Relaxed structures from a DFT study of Sb on Cu's site in Cu (Fm-3m)

They can include metastable forms and reference structures, such as a clean host or a free molecule. Learned potentials proposed many of the starting structures, and made any amorphous part.

A periodic cell (Cu215Sb), relaxed in r2SCAN:
216
Lattice="0 10.7276 10.7276 10.7276 0 10.7276 10.7276 10.7276 0" pbc="T T T"
Sb 0 0 0
Cu 1.855 1.855 0
Cu 3.596 3.596 0
Cu 5.364 5.364 0
Cu 7.131 7.131 0
Cu 8.872 8.872 0
Cu 3.595 1.801 1.801
Cu 1.801 3.595 1.801
Cu 5.37 3.58 1.792
Cu 3.58 5.37 1.792
Cu 7.147 5.358 1.792
Cu 5.358 7.147 1.792
Cu 8.927 7.132 1.801
Cu 7.132 8.927 1.801
Cu 1.855 0 1.855
Cu 0 1.855 1.855
Cu 10.728 8.872 1.855
Cu 8.872 10.728 1.855
Cu 3.596 0 3.596
Cu 1.801 1.801 3.595
Cu 5.37 1.792 3.58
Cu 0 3.596 3.596
Cu 3.584 3.584 3.584
Cu 7.151 3.576 3.576
Cu 1.792 5.37 3.58
Cu 5.364 5.364 3.579
Cu 8.935 5.358 3.58
Cu 7.144 7.144 3.584
Cu 10.728 7.131 3.596
Cu 3.576 7.151 3.576
Cu 5.358 8.935 3.58
Cu 8.927 8.927 3.595
Cu 7.131 10.728 3.596
Cu 10.728 10.728 3.604
Cu 5.364 0 5.364
Cu 3.58 1.792 5.37
Cu 7.147 1.792 5.358
Cu 1.792 3.58 5.37
Cu 5.364 3.579 5.364
Cu 8.935 3.58 5.358
Cu 0 5.364 5.364
Cu 3.579 5.364 5.364
Cu 7.149 5.364 5.364
Cu 10.728 5.364 5.364
Cu 1.792 7.147 5.358
Cu 5.364 7.149 5.364
Cu 8.935 7.147 5.37
Cu 3.58 8.935 5.358
Cu 7.147 8.935 5.37
Cu 10.728 8.934 5.369
Cu 5.364 10.728 5.364
Cu 8.934 10.728 5.369
Cu 12.521 10.728 5.369
Cu 10.728 12.521 5.369
Cu 7.131 0 7.131
Cu 5.358 1.792 7.147
Cu 8.927 1.801 7.132
Cu 7.144 3.584 7.144
Cu 10.728 3.596 7.131
Cu 1.792 5.358 7.147
Cu 5.364 5.364 7.149
Cu 8.935 5.37 7.147
Cu 0 7.131 7.131
Cu 3.584 7.144 7.144
Cu 1.801 8.927 7.132
Cu 5.37 8.935 7.147
Cu 3.596 10.728 7.131
Cu 3.576 3.576 7.151
Cu 7.151 7.151 7.151
Cu 10.728 7.152 7.152
Cu 14.304 7.151 7.151
Cu 8.939 8.939 7.153
Cu 12.516 8.939 7.153
Cu 7.152 10.728 7.152
Cu 10.728 10.728 7.151
Cu 14.303 10.728 7.152
Cu 8.939 12.516 7.153
Cu 12.516 12.516 7.153
Cu 7.151 14.304 7.151
Cu 10.728 14.303 7.152
Cu 8.872 0 8.872
Cu 7.132 1.801 8.927
Cu 10.728 1.855 8.872
Cu 5.358 3.58 8.935
Cu 8.927 3.595 8.927
Cu 3.58 5.358 8.935
Cu 7.147 5.37 8.935
Cu 10.728 5.369 8.934
Cu 1.801 7.132 8.927
Cu 5.37 7.147 8.935
Cu 8.939 7.153 8.939
Cu 12.516 7.153 8.939
Cu 0 8.872 8.872
Cu 3.595 8.927 8.927
Cu 7.153 8.939 8.939
Cu 10.728 8.941 8.941
Cu 14.302 8.939 8.939
Cu 1.855 10.728 8.872
Cu 5.369 10.728 8.934
Cu 8.941 10.728 8.941
Cu 12.515 10.728 8.941
Cu 16.086 10.728 8.934
Cu 7.153 12.516 8.939
Cu 10.728 12.515 8.941
Cu 14.302 12.516 8.939
Cu 8.939 14.302 8.939
Cu 12.516 14.302 8.939
Cu 10.728 16.086 8.934
Cu 8.872 1.855 10.728
Cu 7.131 3.596 10.728
Cu 10.728 3.604 10.728
Cu 5.364 5.364 10.728
Cu 8.934 5.369 10.728
Cu 12.521 5.369 10.728
Cu 3.596 7.131 10.728
Cu 7.152 7.152 10.728
Cu 10.728 7.151 10.728
Cu 14.303 7.152 10.728
Cu 1.855 8.872 10.728
Cu 5.369 8.934 10.728
Cu 8.941 8.941 10.728
Cu 12.515 8.941 10.728
Cu 16.086 8.934 10.728
Cu 3.604 10.728 10.728
Cu 7.151 10.728 10.728
Cu 10.728 10.728 10.728
Cu 14.304 10.728 10.728
Cu 17.851 10.728 10.728
Cu 5.369 12.521 10.728
Cu 8.941 12.515 10.728
Cu 12.515 12.515 10.728
Cu 16.086 12.521 10.728
Cu 7.152 14.303 10.728
Cu 10.728 14.304 10.728
Cu 14.303 14.303 10.728
Cu 8.934 16.086 10.728
Cu 12.521 16.086 10.728
Cu 10.728 17.851 10.728
Cu 10.728 5.369 12.521
Cu 8.939 7.153 12.516
Cu 12.516 7.153 12.516
Cu 7.153 8.939 12.516
Cu 10.728 8.941 12.515
Cu 14.302 8.939 12.516
Cu 5.369 10.728 12.521
Cu 8.941 10.728 12.515
Cu 12.515 10.728 12.515
Cu 16.086 10.728 12.521
Cu 7.153 12.516 12.516
Cu 10.728 12.515 12.515
Cu 14.302 12.516 12.516
Cu 17.86 12.528 12.528
Cu 8.939 14.302 12.516
Cu 12.516 14.302 12.516
Cu 16.086 14.308 12.52
Cu 19.654 14.323 12.528
Cu 10.728 16.086 12.521
Cu 14.308 16.086 12.52
Cu 17.875 16.097 12.52
Cu 12.528 17.86 12.528
Cu 16.097 17.875 12.52
Cu 14.323 19.654 12.528
Cu 7.151 7.151 14.304
Cu 10.728 7.152 14.303
Cu 8.939 8.939 14.302
Cu 12.516 8.939 14.302
Cu 7.152 10.728 14.303
Cu 10.728 10.728 14.304
Cu 14.303 10.728 14.303
Cu 8.939 12.516 14.302
Cu 12.516 12.516 14.302
Cu 16.086 12.52 14.308
Cu 19.654 12.528 14.323
Cu 10.728 14.303 14.303
Cu 14.304 14.304 14.304
Cu 17.871 14.312 14.312
Cu 12.52 16.086 14.308
Cu 16.091 16.091 14.307
Cu 19.663 16.097 14.308
Cu 14.312 17.871 14.312
Cu 12.528 19.654 14.323
Cu 16.097 19.663 14.308
Cu 10.728 8.934 16.086
Cu 8.934 10.728 16.086
Cu 12.521 10.728 16.086
Cu 10.728 12.521 16.086
Cu 14.308 12.52 16.086
Cu 17.875 12.52 16.097
Cu 12.52 14.308 16.086
Cu 16.091 14.307 16.091
Cu 19.663 14.308 16.097
Cu 14.307 16.091 16.091
Cu 17.876 16.091 16.091
Cu 12.52 17.875 16.097
Cu 16.091 17.876 16.091
Cu 19.663 17.875 16.086
Cu 14.308 19.663 16.097
Cu 17.875 19.663 16.086
Cu 10.728 10.728 17.851
Cu 12.528 12.528 17.86
Cu 16.097 12.52 17.875
Cu 14.312 14.312 17.871
Cu 12.52 16.097 17.875
Cu 16.091 16.091 17.876
Cu 19.663 16.086 17.875
Cu 17.871 17.871 17.871
Cu 16.086 19.663 17.875
Cu 19.654 19.654 17.86
Cu 14.323 12.528 19.654
Cu 12.528 14.323 19.654
Cu 16.097 14.308 19.663
Cu 14.308 16.097 19.663
Cu 17.875 16.086 19.663
Cu 16.086 17.875 19.663
Cu 19.654 17.86 19.654
Cu 17.86 19.654 19.654
